Relaxed surfaces of PdFe2 (Immm)

Miller indices refer to the conventional cell with roughly a = 2.8 Å, b = 3.2 Å, c = 9.0 Å. A slab's termination, or an adsorbate's site, needn't be the most stable one. Unless it was free, the lattice is the bulk crystal's, which may come from another functional.

A (013) slab (10 Fe and 5 Pd atoms, net moment 32.3 μB), relaxed in r2SCAN:
15
Lattice="2.7577 0 0 1.3788 6.5805 0 0 0 23.1418" pbc="T T F"
Fe 1.38 4.719 7.102
Fe 1.38 0.233 7.28
Pd 2.759 2.47 7.327
Fe 2.758 0.27 9.342
Pd 2.758 4.621 9.312
Fe 1.38 2.363 9.489
Pd 1.379 0.407 11.571
Fe 2.758 2.653 11.566
Fe 1.379 4.742 11.576
Fe 2.756 5.032 13.653
Fe 2.757 0.545 13.8
Pd 1.378 2.774 13.829
Pd 1.377 4.925 15.815
Fe 1.378 0.582 15.861
Fe 2.756 2.676 16.04

A (011) slab (8 Fe and 4 Pd atoms, net moment 25.8 μB), relaxed in r2SCAN:
12
Lattice="2.7577 0 0 1.3788 4.7818 0 0 0 25.2791" pbc="T T F"
Fe 2.758 3.756 7.474
Pd 2.758 1.146 7.992
Fe 1.379 3.042 9.26
Fe 1.379 0.228 10.027
Pd 2.758 2.132 11.275
Fe 1.379 4.232 11.991
Fe 1.379 1.111 13.288
Pd 2.758 3.21 14.004
Fe 2.758 0.332 15.252
Fe 1.379 2.3 16.019
Pd 2.758 4.196 17.287
Fe 2.758 1.587 17.805

A (101) slab (8 Fe and 4 Pd atoms, net moment 25.9 μB), relaxed in r2SCAN:
12
Lattice="3.1967 0 0 -1.5983 4.713 0 0 0 23.9071" pbc="T T F"
Fe 1.598 1.243 7.277
Pd 1.598 3.966 7.916
Fe 0 2.047 8.871
Fe 1.598 0.289 9.729
Pd 1.598 3.106 10.647
Fe 0 1.176 11.48
Fe 0 4.216 12.427
Pd 1.598 2.286 13.26
Fe 0 0.39 14.178
Fe 0 3.345 15.036
Pd 1.598 1.426 15.991
Fe 1.598 4.149 16.63

A (001) slab (6 Fe and 3 Pd atoms, net moment 19.4 μB), relaxed in r2SCAN with the first 3 atoms held:
9
Lattice="2.7577 0 0 0 3.1967 0 0 0 26.2263" pbc="T T F"
Fe 1.379 1.598 11.647
Fe 0 0 13.006
Pd 1.379 1.598 14.58
Fe 0 0 7.193
Fe 1.379 1.598 8.475
Pd 0 0 10.077
Fe 0 0 16.152
Fe 1.379 1.598 17.539
Pd 0 0 19.011

A (103) slab (12 Fe and 6 Pd atoms, net moment 38.7 μB), relaxed in r2SCAN:
18
Lattice="3.1967 0 0 -1.5983 6.1174 0 0 0 24.5353" pbc="T T F"
Fe 0 2.149 7.18
Pd 1.598 4.286 7.233
Fe 1.598 0.252 7.279
Fe 0 0.294 9.173
Pd 1.598 2.377 9.221
Fe 0 4.487 9.26
Fe 1.598 4.546 11.198
Pd 1.598 0.526 11.259
Fe 0 2.612 11.307
Fe 1.598 2.687 13.229
Fe 0 0.753 13.337
Pd 0 4.773 13.276
Fe 1.598 0.812 15.276
Pd 0 2.922 15.314
Fe 1.598 5.005 15.363
Pd 0 1.013 17.302
Fe 0 5.047 17.256
Fe 1.598 3.149 17.356

A (110) slab (12 Fe and 6 Pd atoms, net moment 38.6 μB), relaxed in r2SCAN:
18
Lattice="4.2218 0 0 -2.1109 4.5068 0 0 0 24.7204" pbc="T T F"
Pd 0.433 0 7.206
Fe 2.551 1.556 7.175
Fe 0.44 2.95 7.175
Fe 0.448 1.595 9.202
Fe 2.559 2.912 9.202
Pd 2.549 0 9.255
Pd 0.632 0 11.307
Fe 2.744 1.581 11.325
Fe 0.633 2.926 11.325
Pd 3.026 0 13.413
Fe 0.915 1.581 13.396
Fe -1.196 2.926 13.396
Pd 1.11 0 15.466
Fe 3.211 1.595 15.518
Fe 1.1 2.912 15.518
Pd 3.226 0 17.515
Fe 1.108 1.556 17.545
Fe -1.003 2.95 17.545
